Relaxed structures from a DFT study of Re at the Σ3 (112)[1-10] symmetric tilt grain boundary in bcc Mo

They can include metastable forms and reference structures, such as a clean host or a free molecule. Learned potentials proposed many of the starting structures, and made any amorphous part.

A periodic cell (Mo119Re), relaxed in r2SCAN with the first 18 atoms held:
120
Lattice="8.9117 0 0 4.4559 8.186 0 0 0 25.8702" pbc="T T T"
Mo 2.228 0.467 0
Mo 6.684 0.467 0
Mo 2.228 3.196 0
Mo 6.684 3.196 0
Mo 6.684 5.924 0
Mo 11.14 5.924 0
Mo 4.456 2.271 1.358
Mo 8.912 2.271 1.358
Mo 4.456 5 1.358
Mo 8.912 5 1.358
Mo 4.456 7.728 1.358
Mo 8.912 7.728 1.358
Mo 4.456 2.271 24.513
Mo 8.912 2.271 24.513
Mo 4.456 5 24.513
Mo 8.912 5 24.513
Mo 4.456 7.728 24.513
Mo 8.912 7.728 24.513
Mo 2.227 1.372 2.613
Mo 6.683 1.372 2.613
Mo 6.683 4.101 2.613
Mo 11.139 4.101 2.613
Mo 6.683 6.829 2.613
Mo 11.138 6.829 2.614
Mo 4.453 0.447 3.899
Mo 8.909 0.447 3.899
Mo 4.453 3.176 3.899
Mo 8.909 3.176 3.899
Mo 4.453 5.906 3.899
Mo 8.909 5.905 3.9
Mo 2.224 2.271 5.179
Mo 6.68 2.271 5.18
Mo 6.68 5 5.18
Mo 11.136 4.999 5.181
Mo 6.68 7.729 5.181
Mo 11.135 7.728 5.181
Mo 4.452 1.366 6.471
Mo 8.908 1.365 6.471
Mo 4.452 4.094 6.471
Mo 8.908 4.094 6.471
Mo 4.451 6.821 6.472
Mo 8.909 6.821 6.472
Mo 2.224 0.457 7.757
Mo 6.68 0.46 7.763
Mo 2.224 3.186 7.766
Mo 6.68 3.189 7.761
Mo 6.68 5.918 7.76
Mo 11.136 5.917 7.766
Mo 4.45 2.283 9.043
Mo 8.909 2.283 9.043
Mo 4.452 5.01 9.046
Mo 8.906 5.01 9.046
Mo 4.453 7.743 9.043
Mo 8.905 7.743 9.043
Mo 2.222 1.363 10.339
Mo 6.677 1.364 10.33
Mo 6.678 4.091 10.323
Mo 11.133 4.088 10.332
Mo 6.677 6.82 10.329
Mo 11.133 6.819 10.332
Mo 4.447 0.464 11.584
Mo 8.906 0.464 11.584
Mo 4.439 3.185 11.587
Mo 8.913 3.185 11.587
Mo 4.448 5.918 11.581
Mo 8.904 5.918 11.581
Re 2.218 2.253 12.938
Mo 6.674 2.266 12.938
Mo 6.674 4.985 12.938
Mo 11.13 4.979 12.938
Mo 6.674 7.721 12.938
Mo 11.13 7.72 12.938
Mo 4.445 0.456 14.288
Mo 8.905 0.456 14.288
Mo 4.438 3.177 14.285
Mo 8.912 3.177 14.285
Mo 4.447 5.91 14.291
Mo 8.903 5.91 14.291
Mo 2.22 1.359 15.535
Mo 6.676 1.359 15.544
Mo 11.132 4.083 15.542
Mo 6.676 6.815 15.544
Mo 11.132 6.815 15.541
Mo 6.676 4.087 15.55
Mo 4.449 2.278 16.83
Mo 8.908 2.278 16.83
Mo 4.451 5.005 16.827
Mo 8.905 5.005 16.827
Mo 4.452 7.738 16.829
Mo 8.904 7.738 16.829
Mo 2.223 0.452 18.116
Mo 6.679 0.455 18.11
Mo 2.223 3.181 18.106
Mo 6.679 3.184 18.111
Mo 6.679 5.913 18.112
Mo 11.135 5.912 18.107
Mo 4.452 1.362 19.401
Mo 8.907 1.362 19.401
Mo 4.451 4.091 19.4
Mo 8.908 4.091 19.4
Mo 4.45 6.818 19.4
Mo 8.908 6.818 19.4
Mo 2.224 2.27 20.693
Mo 6.68 2.269 20.692
Mo 6.68 4.998 20.692
Mo 11.136 4.997 20.691
Mo 6.68 7.728 20.692
Mo 11.136 7.727 20.692
Mo 4.453 0.445 21.972
Mo 8.909 0.445 21.972
Mo 4.453 3.174 21.972
Mo 8.908 3.175 21.972
Mo 4.453 5.904 21.971
Mo 8.909 5.904 21.971
Mo 2.227 1.371 23.258
Mo 6.683 1.37 23.259
Mo 6.683 4.099 23.258
Mo 11.139 4.099 23.259
Mo 6.683 6.828 23.258
Mo 11.139 6.828 23.258

A periodic cell (Mo119Re), relaxed in r2SCAN with the first 18 atoms held:
120
Lattice="8.9117 0 0 4.4559 8.186 0 0 0 25.8702" pbc="T T T"
Mo 2.228 0.467 0
Mo 6.684 0.467 0
Mo 2.228 3.196 0
Mo 6.684 3.196 0
Mo 6.684 5.924 0
Mo 11.14 5.924 0
Mo 4.456 2.271 1.358
Mo 8.912 2.271 1.358
Mo 4.456 5 1.358
Mo 8.912 5 1.358
Mo 4.456 7.728 1.358
Mo 8.912 7.728 1.358
Mo 4.456 2.271 24.513
Mo 8.912 2.271 24.513
Mo 4.456 5 24.513
Mo 8.912 5 24.513
Mo 4.456 7.728 24.513
Mo 8.912 7.728 24.513
Mo 2.227 1.373 2.612
Mo 6.683 1.373 2.613
Mo 6.683 4.102 2.613
Mo 11.138 4.102 2.613
Mo 6.683 6.83 2.613
Mo 11.138 6.83 2.613
Mo 4.453 0.45 3.899
Mo 8.909 0.45 3.898
Mo 4.453 3.179 3.899
Mo 8.909 3.178 3.899
Mo 4.453 5.908 3.899
Mo 8.909 5.907 3.9
Mo 2.223 2.275 5.181
Mo 6.679 2.275 5.181
Mo 6.68 5.002 5.181
Mo 11.135 5.002 5.181
Mo 6.679 7.731 5.179
Mo 11.135 7.731 5.179
Mo 4.452 1.37 6.47
Mo 8.908 1.369 6.472
Mo 4.452 4.1 6.47
Mo 8.908 4.098 6.473
Mo 4.452 6.825 6.466
Mo 8.908 6.827 6.471
Mo 2.223 0.465 7.762
Mo 6.681 0.465 7.762
Mo 2.225 3.193 7.765
Mo 6.679 3.193 7.764
Mo 6.68 5.923 7.762
Mo 11.136 5.923 7.762
Mo 4.451 2.293 9.037
Mo 8.907 2.288 9.044
Mo 4.451 5.019 9.044
Mo 8.906 5.02 9.049
Mo 4.451 7.747 9.04
Mo 8.907 7.75 9.043
Mo 2.22 1.366 10.33
Mo 6.679 1.366 10.33
Mo 6.677 4.097 10.331
Mo 11.133 4.097 10.331
Mo 6.671 6.829 10.331
Mo 11.139 6.829 10.33
Mo 4.448 0.465 11.579
Re 8.904 0.469 11.561
Mo 4.448 3.19 11.582
Mo 8.904 3.185 11.587
Mo 4.448 5.935 11.586
Mo 8.904 5.931 11.586
Mo 2.206 2.254 12.931
Mo 6.686 2.254 12.931
Mo 6.673 4.985 12.939
Mo 11.13 4.985 12.939
Mo 6.661 7.714 12.937
Mo 11.143 7.714 12.936
Mo 4.447 0.447 14.286
Mo 8.903 0.443 14.259
Mo 4.447 3.169 14.291
Mo 8.902 3.185 14.298
Mo 4.447 5.894 14.3
Mo 8.903 5.905 14.291
Mo 2.216 1.349 15.544
Mo 6.68 1.348 15.544
Mo 2.22 4.076 15.547
Mo 6.676 4.076 15.547
Mo 6.673 6.81 15.543
Mo 11.134 6.809 15.543
Mo 4.45 2.271 16.831
Mo 8.906 2.267 16.828
Mo 4.45 5 16.832
Mo 8.906 5.003 16.832
Mo 4.45 7.728 16.834
Mo 8.906 7.731 16.829
Mo 2.223 0.449 18.11
Mo 6.679 0.449 18.11
Mo 2.223 3.178 18.111
Mo 6.679 3.178 18.111
Mo 6.68 5.906 18.112
Mo 11.133 5.906 18.112
Mo 4.451 1.358 19.401
Mo 8.907 1.358 19.402
Mo 4.451 4.086 19.401
Mo 8.907 4.085 19.4
Mo 4.451 6.816 19.4
Mo 8.907 6.816 19.402
Mo 2.224 2.266 20.693
Mo 6.68 2.266 20.693
Mo 6.679 4.996 20.692
Mo 11.136 4.996 20.693
Mo 6.679 7.724 20.692
Mo 11.136 7.724 20.692
Mo 4.453 0.443 21.973
Mo 8.908 0.443 21.972
Mo 4.453 3.172 21.973
Mo 8.908 3.173 21.973
Mo 4.453 5.901 21.973
Mo 8.908 5.9 21.972
Mo 2.227 1.369 23.259
Mo 6.683 1.369 23.259
Mo 6.683 4.098 23.259
Mo 11.138 4.098 23.259
Mo 6.683 6.826 23.259
Mo 11.139 6.826 23.259

A periodic cell (Mo119Re), relaxed in r2SCAN with the first 18 atoms held:
120
Lattice="8.9117 0 0 4.4559 8.186 0 0 0 25.8702" pbc="T T T"
Mo 2.228 0.467 0
Mo 6.684 0.467 0
Mo 2.228 3.196 0
Mo 6.684 3.196 0
Mo 6.684 5.924 0
Mo 11.14 5.924 0
Mo 4.456 2.271 1.358
Mo 8.912 2.271 1.358
Mo 4.456 5 1.358
Mo 8.912 5 1.358
Mo 4.456 7.728 1.358
Mo 8.912 7.728 1.358
Mo 4.456 2.271 24.513
Mo 8.912 2.271 24.513
Mo 4.456 5 24.513
Mo 8.912 5 24.513
Mo 4.456 7.728 24.513
Mo 8.912 7.728 24.513
Mo 2.227 1.373 2.612
Mo 6.683 1.372 2.612
Mo 6.682 4.102 2.613
Mo 11.139 4.101 2.613
Mo 6.683 6.831 2.613
Mo 11.138 6.829 2.614
Mo 4.453 0.448 3.898
Mo 8.908 0.448 3.898
Mo 4.453 3.177 3.899
Mo 8.909 3.177 3.899
Mo 4.452 5.905 3.899
Mo 8.909 5.905 3.899
Mo 2.223 2.271 5.181
Mo 6.679 2.272 5.179
Mo 6.679 5.002 5.178
Mo 11.135 4.999 5.184
Mo 6.679 7.728 5.176
Mo 11.135 7.729 5.18
Mo 4.451 1.367 6.47
Mo 8.909 1.367 6.47
Mo 4.452 4.095 6.472
Mo 8.908 4.095 6.472
Mo 4.452 6.825 6.471
Mo 8.907 6.825 6.471
Mo 2.224 0.462 7.762
Mo 6.68 0.465 7.762
Mo 2.224 3.185 7.768
Mo 6.68 3.193 7.757
Mo 6.68 5.92 7.76
Mo 11.136 5.923 7.766
Mo 4.448 2.285 9.042
Mo 8.91 2.285 9.042
Mo 4.45 5.016 9.042
Mo 8.907 5.016 9.042
Mo 4.458 7.749 9.044
Mo 8.9 7.749 9.044
Re 2.221 1.366 10.328
Mo 6.677 1.361 10.325
Mo 6.677 4.084 10.324
Mo 11.133 4.088 10.326
Mo 6.677 6.823 10.326
Mo 11.133 6.827 10.33
Mo 4.443 0.463 11.578
Mo 8.909 0.464 11.577
Mo 4.442 3.184 11.573
Mo 8.91 3.184 11.573
Mo 4.447 5.918 11.578
Mo 8.904 5.918 11.578
Mo 2.218 2.259 12.933
Mo 6.673 2.256 12.934
Mo 6.674 4.984 12.932
Mo 11.13 4.988 12.936
Mo 6.674 7.719 12.929
Mo 11.13 7.714 12.943
Mo 4.447 0.447 14.287
Mo 8.902 0.448 14.287
Mo 4.445 3.178 14.286
Mo 8.905 3.179 14.286
Mo 4.448 5.907 14.29
Mo 8.902 5.907 14.29
Mo 2.22 1.352 15.541
Mo 6.676 1.353 15.545
Mo 6.676 4.081 15.545
Mo 11.132 4.081 15.546
Mo 6.676 6.81 15.544
Mo 11.132 6.809 15.547
Mo 4.45 2.275 16.83
Mo 8.906 2.275 16.83
Mo 4.451 5.004 16.83
Mo 8.905 5.004 16.83
Mo 4.45 7.733 16.831
Mo 8.905 7.733 16.831
Mo 2.223 0.452 18.111
Mo 6.679 0.453 18.111
Mo 2.223 3.181 18.11
Mo 6.679 3.182 18.111
Mo 6.679 5.91 18.111
Mo 11.135 5.91 18.111
Mo 4.451 1.361 19.401
Mo 8.907 1.361 19.401
Mo 4.451 4.089 19.401
Mo 8.907 4.089 19.401
Mo 4.451 6.818 19.401
Mo 8.907 6.818 19.401
Mo 2.224 2.268 20.693
Mo 6.68 2.268 20.693
Mo 6.68 4.997 20.692
Mo 11.136 4.997 20.692
Mo 6.68 7.726 20.692
Mo 11.136 7.726 20.693
Mo 4.453 0.445 21.973
Mo 8.909 0.445 21.973
Mo 4.453 3.174 21.973
Mo 8.909 3.174 21.973
Mo 4.453 5.902 21.973
Mo 8.909 5.902 21.973
Mo 2.227 1.37 23.259
Mo 6.683 1.37 23.259
Mo 6.683 4.098 23.259
Mo 11.138 4.098 23.259
Mo 6.683 6.827 23.259
Mo 11.139 6.827 23.259

A slab (Mo119Re), relaxed in r2SCAN with the first 18 atoms held:
120
Lattice="8.9117 0 0 4.4559 8.186 0 0 0 37.14" pbc="T T F"
Mo 4.454 2.361 16.59
Mo 8.91 2.361 16.59
Mo 4.454 5.09 16.59
Mo 8.91 5.09 16.59
Mo 4.454 7.818 16.59
Mo 8.91 7.818 16.59
Mo 2.226 0.507 17.919
Mo 6.682 0.507 17.919
Mo 2.226 3.236 17.919
Mo 6.682 3.236 17.919
Mo 6.682 5.965 17.919
Mo 11.138 5.965 17.919
Mo 4.454 2.205 19.281
Mo 8.91 2.205 19.281
Mo 4.454 4.934 19.281
Mo 8.91 4.934 19.281
Mo 4.454 7.663 19.281
Mo 8.91 7.663 19.281
Mo 4.452 0.481 6.511
Mo 8.908 0.481 6.511
Mo 4.452 3.21 6.511
Mo 8.908 3.21 6.511
Mo 4.452 5.938 6.511
Mo 8.908 5.938 6.511
Mo 2.225 1.405 7.586
Mo 6.68 1.405 7.586
Mo 6.681 4.134 7.586
Mo 11.136 4.134 7.586
Mo 6.681 6.863 7.586
Mo 11.136 6.863 7.586
Mo 4.454 2.391 8.879
Mo 8.91 2.391 8.879
Mo 4.454 5.119 8.879
Mo 8.91 5.119 8.879
Mo 4.454 7.848 8.879
Mo 8.91 7.848 8.879
Mo 2.227 0.545 10.158
Mo 6.682 0.545 10.158
Mo 2.227 3.274 10.158
Mo 6.682 3.274 10.158
Mo 6.682 6.003 10.158
Mo 11.138 6.003 10.158
Mo 4.454 1.449 11.486
Mo 8.91 1.449 11.486
Mo 4.454 4.178 11.486
Mo 8.91 4.178 11.486
Mo 4.454 6.907 11.486
Mo 8.91 6.907 11.486
Mo 2.226 2.34 12.752
Mo 6.682 2.34 12.752
Mo 6.682 5.069 12.752
Mo 11.138 5.069 12.752
Mo 6.682 7.798 12.752
Mo 11.138 7.798 12.752
Mo 4.454 0.535 14.034
Mo 8.91 0.535 14.035
Mo 4.454 3.264 14.035
Mo 8.91 3.264 14.035
Mo 4.454 5.993 14.034
Mo 8.91 5.993 14.035
Mo 2.226 1.451 15.311
Mo 6.682 1.451 15.311
Mo 6.682 4.179 15.311
Mo 11.138 4.179 15.311
Mo 6.682 6.908 15.311
Mo 11.138 6.908 15.311
Mo 2.227 1.323 20.534
Mo 6.683 1.323 20.534
Mo 2.227 4.052 20.534
Mo 6.683 4.052 20.534
Mo 6.683 6.781 20.533
Mo 11.139 6.781 20.533
Mo 4.457 0.394 21.832
Mo 8.912 0.395 21.83
Mo 4.456 3.123 21.832
Mo 8.912 3.122 21.832
Mo 4.456 5.852 21.832
Mo 8.912 5.852 21.833
Mo 2.229 2.222 23.103
Mo 6.686 2.222 23.103
Mo 6.686 4.95 23.102
Mo 11.14 4.95 23.102
Mo 6.685 7.679 23.102
Mo 11.141 7.679 23.102
Mo 4.458 1.297 24.397
Mo 8.914 1.297 24.398
Mo 4.458 4.026 24.396
Mo 8.914 4.025 24.4
Mo 4.458 6.752 24.391
Mo 8.914 6.755 24.397
Mo 2.229 0.4 25.658
Mo 6.688 0.4 25.659
Mo 2.232 3.13 25.661
Mo 6.686 3.13 25.661
Mo 6.686 5.86 25.66
Mo 11.143 5.86 25.66
Mo 4.459 2.229 26.985
Mo 8.915 2.226 26.989
Mo 4.459 4.958 26.99
Mo 8.915 4.959 26.991
Mo 4.459 7.689 26.988
Mo 8.915 7.687 26.991
Mo 2.237 1.346 28.262
Mo 6.681 1.346 28.262
Mo 2.232 4.074 28.266
Mo 6.687 4.074 28.267
Mo 6.685 6.803 28.265
Mo 11.145 6.803 28.265
Re 8.914 0.35 29.533
Mo 8.915 3.079 29.549
Mo 4.458 0.359 29.567
Mo 4.458 3.084 29.564
Mo 4.459 5.812 29.561
Mo 8.915 5.832 29.559
Mo 2.212 2.152 30.631
Mo 6.707 2.151 30.63
Mo 6.686 4.885 30.633
Mo 11.146 4.885 30.633
Mo 6.644 7.631 30.63
Mo 11.188 7.632 30.63

A slab (Mo119Re), relaxed in r2SCAN with the first 18 atoms held:
120
Lattice="8.9117 0 0 4.4559 8.186 0 0 0 37.14" pbc="T T F"
Mo 4.454 2.361 16.59
Mo 8.91 2.361 16.59
Mo 4.454 5.09 16.59
Mo 8.91 5.09 16.59
Mo 4.454 7.818 16.59
Mo 8.91 7.818 16.59
Mo 2.226 0.507 17.919
Mo 6.682 0.507 17.919
Mo 2.226 3.236 17.919
Mo 6.682 3.236 17.919
Mo 6.682 5.965 17.919
Mo 11.138 5.965 17.919
Mo 4.454 2.205 19.281
Mo 8.91 2.205 19.281
Mo 4.454 4.934 19.281
Mo 8.91 4.934 19.281
Mo 4.454 7.663 19.281
Mo 8.91 7.663 19.281
Mo 4.45 0.494 6.51
Mo 4.45 3.217 6.512
Mo 8.906 3.189 6.504
Mo 8.907 5.934 6.508
Mo 4.451 5.977 6.493
Re 8.907 0.479 6.595
Mo 2.224 1.409 7.573
Mo 6.677 1.409 7.573
Mo 6.677 4.139 7.582
Mo 11.137 4.14 7.582
Mo 6.676 6.867 7.579
Mo 11.137 6.867 7.579
Mo 4.452 2.395 8.881
Mo 8.909 2.402 8.886
Mo 4.453 5.125 8.874
Mo 8.908 5.123 8.87
Mo 4.453 7.843 8.908
Mo 8.908 7.855 8.876
Mo 2.225 0.548 10.158
Mo 6.681 0.548 10.158
Mo 2.226 3.278 10.155
Mo 6.68 3.278 10.155
Mo 6.683 6.005 10.158
Mo 11.135 6.004 10.157
Mo 4.454 1.452 11.487
Mo 8.909 1.453 11.489
Mo 4.453 4.181 11.484
Mo 8.909 4.179 11.484
Mo 4.453 6.904 11.497
Mo 8.909 6.907 11.484
Mo 2.225 2.342 12.752
Mo 6.68 2.343 12.752
Mo 6.681 5.069 12.752
Mo 11.136 5.069 12.752
Mo 6.682 7.799 12.754
Mo 11.136 7.799 12.754
Mo 4.454 0.536 14.035
Mo 8.91 0.537 14.036
Mo 4.454 3.265 14.036
Mo 8.909 3.265 14.036
Mo 4.454 5.994 14.035
Mo 8.909 5.995 14.034
Mo 2.226 1.451 15.311
Mo 6.682 1.451 15.311
Mo 6.682 4.18 15.311
Mo 11.138 4.18 15.311
Mo 6.682 6.909 15.311
Mo 11.137 6.908 15.311
Mo 2.227 1.327 20.534
Mo 6.683 1.327 20.534
Mo 2.227 4.055 20.533
Mo 6.683 4.055 20.533
Mo 6.683 6.784 20.533
Mo 11.139 6.784 20.534
Mo 4.455 0.4 21.832
Mo 8.911 0.4 21.832
Mo 4.455 3.128 21.832
Mo 8.911 3.128 21.832
Mo 4.455 5.857 21.832
Mo 8.911 5.857 21.832
Mo 2.228 2.229 23.103
Mo 6.684 2.229 23.103
Mo 6.684 4.958 23.103
Mo 11.14 4.958 23.103
Mo 6.684 7.687 23.103
Mo 11.14 7.687 23.103
Mo 4.457 1.307 24.397
Mo 8.913 1.307 24.397
Mo 4.457 4.035 24.397
Mo 8.912 4.035 24.397
Mo 4.457 6.764 24.397
Mo 8.912 6.764 24.397
Mo 2.229 0.412 25.66
Mo 6.685 0.412 25.66
Mo 2.229 3.14 25.66
Mo 6.685 3.14 25.66
Mo 6.685 5.869 25.66
Mo 11.141 5.869 25.66
Mo 4.457 2.239 26.987
Mo 8.913 2.239 26.987
Mo 4.457 4.968 26.987
Mo 8.912 4.968 26.987
Mo 4.457 7.697 26.987
Mo 8.912 7.697 26.987
Mo 2.229 1.356 28.265
Mo 6.685 1.356 28.265
Mo 2.229 4.085 28.265
Mo 6.685 4.085 28.265
Mo 6.685 6.814 28.265
Mo 11.141 6.814 28.265
Mo 4.457 0.372 29.556
Mo 8.912 0.372 29.556
Mo 4.457 3.101 29.556
Mo 8.912 3.101 29.556
Mo 4.457 5.83 29.556
Mo 8.912 5.83 29.556
Mo 2.229 2.177 30.633
Mo 6.685 2.177 30.633
Mo 6.685 4.906 30.633
Mo 11.141 4.906 30.633
Mo 6.685 7.634 30.633
Mo 11.141 7.634 30.633

A slab (Mo119Re), relaxed in r2SCAN with the first 18 atoms held:
120
Lattice="8.9117 0 0 4.4559 8.186 0 0 0 37.14" pbc="T T F"
Mo 4.454 2.361 16.59
Mo 8.91 2.361 16.59
Mo 4.454 5.09 16.59
Mo 8.91 5.09 16.59
Mo 4.454 7.818 16.59
Mo 8.91 7.818 16.59
Mo 2.226 0.507 17.919
Mo 6.682 0.507 17.919
Mo 2.226 3.236 17.919
Mo 6.682 3.236 17.919
Mo 6.682 5.965 17.919
Mo 11.138 5.965 17.919
Mo 4.454 2.205 19.281
Mo 8.91 2.205 19.281
Mo 4.454 4.934 19.281
Mo 8.91 4.934 19.281
Mo 4.454 7.663 19.281
Mo 8.91 7.663 19.281
Mo 4.452 0.489 6.51
Mo 8.908 0.489 6.51
Mo 4.452 3.218 6.51
Mo 8.908 3.218 6.51
Mo 4.452 5.946 6.51
Mo 8.908 5.946 6.51
Mo 2.225 1.413 7.585
Mo 6.68 1.413 7.585
Mo 6.68 4.142 7.585
Mo 11.136 4.142 7.585
Mo 6.681 6.871 7.585
Mo 11.136 6.871 7.585
Mo 4.454 2.398 8.878
Mo 8.91 2.398 8.878
Mo 4.454 5.127 8.878
Mo 8.91 5.127 8.878
Mo 4.454 7.856 8.878
Mo 8.91 7.856 8.878
Mo 2.226 0.552 10.157
Mo 6.682 0.552 10.157
Mo 2.227 3.281 10.157
Mo 6.682 3.281 10.157
Mo 6.682 6.009 10.157
Mo 11.138 6.009 10.157
Mo 4.454 1.455 11.485
Mo 8.91 1.455 11.485
Mo 4.454 4.183 11.485
Mo 8.91 4.183 11.485
Mo 4.454 6.912 11.485
Mo 8.91 6.912 11.485
Mo 2.226 2.345 12.751
Mo 6.682 2.345 12.751
Mo 6.682 5.074 12.751
Mo 11.138 5.074 12.751
Mo 6.682 7.802 12.751
Mo 11.138 7.802 12.751
Mo 4.454 0.539 14.034
Mo 8.91 0.539 14.034
Mo 4.454 3.267 14.034
Mo 8.91 3.267 14.034
Mo 4.454 5.996 14.034
Mo 8.91 5.996 14.034
Mo 2.226 1.453 15.311
Mo 6.682 1.453 15.311
Mo 6.682 4.181 15.311
Mo 11.138 4.181 15.311
Mo 6.682 6.91 15.311
Mo 11.138 6.91 15.311
Mo 2.226 1.328 20.533
Mo 6.682 1.328 20.534
Mo 2.226 4.056 20.534
Mo 6.682 4.057 20.534
Mo 6.682 6.786 20.534
Mo 11.137 6.785 20.535
Mo 4.454 0.402 21.832
Mo 8.909 0.402 21.832
Mo 4.453 3.131 21.833
Mo 8.909 3.131 21.833
Mo 4.453 5.859 21.833
Mo 8.91 5.859 21.833
Mo 2.225 2.232 23.105
Mo 6.681 2.233 23.102
Mo 6.681 4.962 23.101
Mo 11.137 4.96 23.107
Mo 6.681 7.689 23.098
Mo 11.137 7.69 23.104
Mo 4.452 1.31 24.397
Mo 8.91 1.31 24.397
Mo 4.453 4.038 24.4
Mo 8.909 4.038 24.4
Mo 4.453 6.769 24.397
Mo 8.908 6.769 24.397
Mo 2.225 0.416 25.66
Mo 6.68 0.42 25.661
Mo 2.224 3.143 25.665
Mo 6.68 3.147 25.655
Mo 6.68 5.875 25.659
Mo 11.136 5.877 25.665
Mo 4.442 2.243 26.99
Mo 8.917 2.243 26.991
Mo 4.452 4.975 26.988
Mo 8.907 4.975 26.988
Mo 4.458 7.71 26.991
Mo 8.9 7.709 26.992
Re 2.223 1.367 28.259
Mo 6.679 1.364 28.262
Mo 6.679 4.085 28.259
Mo 11.135 4.091 28.266
Mo 6.68 6.827 28.263
Mo 11.135 6.827 28.265
Mo 4.452 0.378 29.555
Mo 8.904 0.378 29.556
Mo 4.446 3.103 29.553
Mo 8.91 3.103 29.553
Mo 4.453 5.835 29.553
Mo 8.903 5.835 29.553
Mo 2.223 2.175 30.629
Mo 6.679 2.179 30.63
Mo 6.679 4.912 30.626
Mo 11.135 4.921 30.628
Mo 11.134 7.639 30.638
Mo 6.679 7.655 30.624
